Relaxed crystal structures

ThPaCN (P4/mmm), relaxed in r2SCAN:
{"group": "P4/mmm", "cell": {"a": 3.62, "c": 5.2}, "sites": [["Th", "1a", 0, 0, 0], ["N", "1c", 0.5, 0.5, 0], ["Pa", "1d", 0.5, 0.5, 0.5], ["C", "1b", 0, 0, 0.5]]}

LiB5C27N4 (Pmm2), relaxed in r2SCAN:
{"group": "Pmm2", "cell": {"a": 2.476, "b": 3.668, "c": 38.737}, "sites": [["Li", "1b", 0, 0.5, 0.262], ["B", "1a", 0, 0, 0.0008], ["N", "1c", 0.5, 0, 0.0197], ["B", "1c", 0.5, 0, 0.0568], ["N", "1a", 0, 0, 0.0757], ["B", "1a", 0, 0, 0.1128], ["N", "1c", 0.5, 0, 0.1316], ["B", "1c", 0.5, 0, 0.1687], ["N", "1a", 0, 0, 0.1876], ["B", "1a", 0, 0, 0.2249], ["C", "1c", 0.5, 0, 0.2459], ["C", "1c", 0.5, 0, 0.2836], ["C", "1a", 0, 0, 0.3025], ["C", "1a", 0, 0, 0.3393], ["C", "1c", 0.5, 0, 0.3575], ["C", "1c", 0.5, 0, 0.3941], ["C", "1a", 0, 0, 0.4123], ["C", "1a", 0, 0, 0.449], ["C", "1c", 0.5, 0, 0.4672], ["C", "1c", 0.5, 0, 0.5038], ["C", "1a", 0, 0, 0.522], ["C", "1a", 0, 0, 0.5586], ["C", "1c", 0.5, 0, 0.5768], ["C", "1c", 0.5, 0, 0.6134], ["C", "1a", 0, 0, 0.6316], ["C", "1a", 0, 0, 0.6682], ["C", "1c", 0.5, 0, 0.6865], ["C", "1c", 0.5, 0, 0.7231], ["C", "1a", 0, 0, 0.7413], ["C", "1a", 0, 0, 0.7779], ["C", "1c", 0.5, 0, 0.7961], ["C", "1c", 0.5, 0, 0.8328], ["C", "1a", 0, 0, 0.8509], ["C", "1a", 0, 0, 0.8877], ["C", "1c", 0.5, 0, 0.9058], ["C", "1c", 0.5, 0, 0.9427], ["C", "1a", 0, 0, 0.9609]]}

KTa4C3N2 (R-3m), relaxed in r2SCAN:
{"group": "R-3m", "cell": {"a": 3.155, "c": 42.194}, "sites": [["K", "3a", 0, 0, 0], ["N", "6c", 0, 0, 0.2839], ["Ta", "6c", 0, 0, 0.4081], ["C", "6c", 0, 0, 0.1055], ["Ta", "6c", 0, 0, 0.197], ["C", "3b", 0, 0, 0.5]]}

Li2Ta7C6N2 (P-3m1), relaxed in r2SCAN:
{"group": "P-3m1", "cell": {"a": 3.151, "c": 20.904}, "sites": [["Ta", "1a", 0, 0, 0], ["C", "2d", "1/3", "2/3", 0.0618], ["Ta", "2d", "1/3", "2/3", 0.8772], ["C", "2c", 0, 0, 0.1848], ["Ta", "2d", "1/3", "2/3", 0.2484], ["C", "2d", "1/3", "2/3", 0.6914], ["Ta", "2c", 0, 0, 0.3674], ["N", "2d", "1/3", "2/3", 0.4278], ["Li", "2d", "1/3", "2/3", 0.5327]]}

NaLiTa7C6N2 (P3m1), relaxed in r2SCAN:
{"group": "P3m1", "cell": {"a": 3.145, "c": 23.846}, "sites": [["Ta", "1a", 0, 0, 0], ["C", "1b", "1/3", "2/3", 0.0541], ["Ta", "1c", "2/3", "1/3", 0.108], ["C", "1a", 0, 0, 0.162], ["Ta", "1b", "1/3", "2/3", 0.2171], ["C", "1c", "2/3", "1/3", 0.2707], ["Ta", "1a", 0, 0, 0.3235], ["N", "1b", "1/3", "2/3", 0.3728], ["Li", "1c", "2/3", "1/3", 0.4184], ["Na", "1b", "1/3", "2/3", 0.5608], ["N", "1c", "2/3", "1/3", 0.6287], ["Ta", "1a", 0, 0, 0.6754], ["C", "1b", "1/3", "2/3", 0.7291], ["Ta", "1c", "2/3", "1/3", 0.7832], ["C", "1a", 0, 0, 0.8378], ["Ta", "1b", "1/3", "2/3", 0.8915], ["C", "1c", "2/3", "1/3", 0.9458]]}

NaLiTi7C6N2 (P3m1), no spin, relaxed in r2SCAN:
{"group": "P3m1", "cell": {"a": 3.057, "c": 23.476}, "sites": [["Ti", "1a", 0, 0, 0], ["C", "1b", "1/3", "2/3", 0.0534], ["Ti", "1c", "2/3", "1/3", 0.1067], ["C", "1a", 0, 0, 0.16], ["Ti", "1b", "1/3", "2/3", 0.2138], ["C", "1c", "2/3", "1/3", 0.2661], ["Ti", "1a", 0, 0, 0.3222], ["N", "1b", "1/3", "2/3", 0.3674], ["Li", "1c", "2/3", "1/3", 0.4108], ["Na", "1b", "1/3", "2/3", 0.5674], ["N", "1c", "2/3", "1/3", 0.6345], ["Ti", "1a", 0, 0, 0.6768], ["C", "1b", "1/3", "2/3", 0.7347], ["Ti", "1c", "2/3", "1/3", 0.7858], ["C", "1a", 0, 0, 0.8404], ["Ti", "1b", "1/3", "2/3", 0.8932], ["C", "1c", "2/3", "1/3", 0.9468]]}

Li2Ta7C6N2 (P-3m1), relaxed in r2SCAN:
{"group": "P-3m1", "cell": {"a": 3.133, "c": 21.134}, "sites": [["Ta", "1a", 0, 0, 0], ["C", "2d", "1/3", "2/3", 0.0614], ["Ta", "2d", "1/3", "2/3", 0.8785], ["C", "2c", 0, 0, 0.1842], ["Ta", "2d", "1/3", "2/3", 0.2472], ["C", "2d", "1/3", "2/3", 0.6954], ["Ta", "2c", 0, 0, 0.3673], ["N", "2d", "1/3", "2/3", 0.5717], ["Li", "2d", "1/3", "2/3", 0.467]]}

Li2Ta7C6N2 (P-3m1), relaxed in r2SCAN:
{"group": "P-3m1", "cell": {"a": 3.136, "c": 23.373}, "sites": [["Ta", "1a", 0, 0, 0], ["C", "2d", "1/3", "2/3", 0.0553], ["Ta", "2d", "1/3", "2/3", 0.8893], ["C", "2c", 0, 0, 0.166], ["Ta", "2d", "1/3", "2/3", 0.2222], ["C", "2d", "1/3", "2/3", 0.723], ["Ta", "2c", 0, 0, 0.331], ["N", "2d", "1/3", "2/3", 0.3819], ["Li", "2d", "1/3", "2/3", 0.573]]}

Li2Ta7C6N2 (C2/m), relaxed in r2SCAN:
{"group": "C2/m", "cell": {"a": 10.533, "b": 3.122, "c": 12.911, "beta": 114.02}, "sites": [["Li", "4i", 0.7106, 0, 0.0575], ["N", "4i", 0.3618, 0, 0.113], ["Ta", "4i", 0.0121, 0, 0.1719], ["C", "4i", 0.6702, 0, 0.2094], ["Ta", "4i", 0.3279, 0, 0.2683], ["C", "4i", 0.0047, 0, 0.3286], ["Ta", "4i", 0.676, 0, 0.3913], ["C", "4i", 0.3366, 0, 0.4419], ["Ta", "2c", 0, 0, 0.5]]}
